Relaxed surfaces of AlAsO4 (I41md)

Miller indices refer to the conventional cell with roughly a = 6.2 Å, c = 5.6 Å. A slab's termination, or an adsorbate's site, needn't be the most stable one. Unless it was free, the lattice is the bulk crystal's, which may come from another functional.

A (100) slab (8 Al, 8 As and 32 O atoms), relaxed in r2SCAN:
48
Lattice="5.6585 0 0 0 6.1662 0 0 0 25.5793" pbc="T T F"
O 2.77 3.083 6.796
O 5.49 3.083 6.965
As 4.057 3.083 7.887
O 4.135 1.129 8.034
O 1.406 1.153 7.997
Al 1.366 3.083 7.971
O 1.406 5.013 7.997
O 4.135 5.037 8.034
As 2.723 0 8.318
Al 5.629 0 8.305
O 2.845 3.083 9.251
O 5.654 3.083 9.341
O 0.041 0 10.091
O 2.766 0 10.08
Al 2.86 3.083 11.143
As 5.583 3.083 11.1
O 4.274 1.874 11.212
O 4.274 4.293 11.212
Al 4.268 0 11.319
O 1.375 1.89 11.251
O 1.375 4.276 11.251
As 1.326 0 11.354
O 2.766 0 12.443
O 0.021 0 12.509
O 2.85 3.083 13.07
O 5.596 3.083 13.136
As 4.155 3.083 14.226
O 4.204 1.193 14.329
Al 1.438 3.083 14.26
O 4.204 4.973 14.329
Al 0.031 0 14.437
O 1.445 1.209 14.367
O 1.445 4.957 14.367
As 2.753 0 14.479
O 2.87 3.083 15.488
O 5.595 3.083 15.499
O 2.825 0 16.238
O 0.016 0 16.328
Al 2.8 3.083 17.274
As 5.552 3.083 17.261
O 1.305 1.954 17.545
O 1.305 4.213 17.545
Al 4.195 0 17.608
O 4.235 1.93 17.583
O 4.235 4.236 17.583
As 1.228 0 17.693
O 2.66 0 18.614
O 5.599 0 18.784

A (110) slab (6 Al, 6 As and 24 O atoms), relaxed in r2SCAN:
36
Lattice="5.1977 0 0 -2.1176 4.7467 0 0 0 26.5246" pbc="T T F"
O 1.408 0.838 6.84
O 2.898 3.395 6.898
As 0.227 0.049 7.796
Al 1.661 2.368 7.838
O -0.039 1.695 8.508
O 1.533 4.09 8.641
O 2.63 1.639 9.172
O -0.984 4.092 9.188
As 2.705 0.045 9.987
Al 4.144 2.346 9.982
O 4.126 0.691 10.822
O 0.452 3.129 10.821
O 3.034 3.055 11.323
O 1.548 0.76 11.35
As 1.613 2.426 12.17
Al -2.096 4.711 12.173
O 0.137 1.673 13.003
O 1.599 3.985 13.01
O 2.736 1.673 13.522
O -0.999 3.985 13.514
As -0.986 2.426 14.355
Al 0.503 4.711 14.352
O 4.147 0.76 15.175
O 0.435 3.055 15.201
O 1.527 0.691 15.703
O 3.051 3.129 15.703
As 0.107 0.045 16.538
Al 1.545 2.346 16.542
O 1.615 4.092 17.337
O 0.031 1.639 17.352
O -1.066 4.09 17.884
O 2.56 1.695 18.016
As 2.825 0.049 18.729
Al -0.938 2.368 18.687
O 0.299 3.395 19.626
O 4.007 0.838 19.684

A (310) slab (12 Al, 12 As and 48 O atoms), relaxed in r2SCAN with the first 32 atoms held:
72
Lattice="5.6585 0 0 -2.8292 9.7497 0 0 0 26.1689" pbc="T T F"
O -1.406 6.993 10.86
O 1.332 6.965 10.869
O 0.009 2.544 11.073
O 2.747 2.553 11.101
As -0.109 5.85 11.241
Al 2.83 5.85 11.241
O 2.747 9.146 11.381
O 0.009 9.156 11.409
O 1.332 4.735 11.613
O 4.253 4.707 11.622
As 1.306 2.925 12.216
Al 4.245 2.925 12.216
O 1.332 1.115 12.819
O 4.253 1.143 12.81
O 2.838 6.444 13.023
O -0.082 6.453 13.051
Al 2.83 0 13.191
As 5.549 0 13.191
O 2.747 3.297 13.331
O 0.009 3.306 13.359
O -1.497 8.635 13.563
O 1.424 8.607 13.572
As -1.524 6.825 14.166
Al 1.416 6.825 14.166
O 1.424 5.043 14.76
O 4.162 5.015 14.769
O -0.082 0.603 15.001
O 2.838 0.594 14.973
Al 0.001 3.9 15.141
As 2.72 3.9 15.141
O -0.082 7.196 15.281
O 2.838 7.206 15.309
O -1.614 8.891 6.818
O 1.354 8.993 6.811
O 2.766 4.503 7.086
O -0.181 4.494 7.269
Al -0.08 7.963 7.368
As 2.66 8.005 7.357
O 1.385 6.725 7.488
O -1.519 6.73 7.596
As 4.054 4.991 8.067
Al 1.352 4.907 8.185
O 4.095 2.855 8.778
O 1.392 2.961 8.763
O -0.005 8.381 9.134
O 2.725 8.39 9.16
Al -0.048 1.974 9.368
As 2.715 1.988 9.395
O 2.828 5.242 9.412
O 1.412 0.767 9.543
O -0.033 5.279 9.52
O 4.167 0.748 9.64
Al -1.42 8.733 10.274
As 1.299 8.737 10.283
O 4.16 2.822 15.449
O 1.414 2.779 15.505
Al 1.377 1.054 16.202
As 4.112 1.133 16.187
O 2.779 4.49 16.893
O 1.281 8.828 16.932
O -1.434 8.923 16.908
O -0.012 4.46 16.954
As -0.114 7.768 16.977
Al 2.787 7.755 17.01
O -0.165 1.334 17.207
O 2.822 1.407 17.277
O 1.318 6.67 17.646
O -1.412 6.729 17.683
Al 4.192 4.887 18.128
As 1.282 4.902 18.164
O 2.671 4.89 19.18
O -0.027 4.865 19.276
